Relaxed structures from a DFT study of gaseous SiH(CF3); name: hydrido(trifluoromethyl)silicon

They can include metastable forms and fragments. An ion may have rearranged or come apart. Learned potentials proposed many of the starting structures.

The neutral form of SiH(CF3) (1 C, 3 F, 1 H and 1 Si atoms, singlet), relaxed in ωB97X-D3(BJ):
6
pbc="F F F"
Si -1.018 -1.199 -0.23
H -0.07 -1.446 -1.383
F 1.322 -0.011 0.617
C 0.055 0.362 0.303
F 0.138 1.28 -0.691
F -0.427 1.015 1.385

The cation of SiH(CF3) (1 C, 3 F, 1 H and 1 Si atoms, charge +1, doublet), relaxed in ωB97X-D3(BJ):
6
pbc="F F F"
Si -0.805 -1.154 -0.354
H -0.107 -1.685 -1.56
F 1.294 0.066 0.704
C 0.062 0.464 0.391
F 0.099 1.333 -0.615
F -0.544 0.977 1.433

The anion of SiH(CF3) (1 C, 3 F, 1 H and 1 Si atoms, charge -1, doublet), relaxed in ωB97X-D3(BJ):
6
pbc="F F F"
Si -0.368 1.466 0.623
H -0.552 0.618 1.89
F 1.236 -0.846 0.057
C 0.121 -0.171 -0.395
F -0.848 -1.15 -0.455
F 0.411 0.083 -1.72
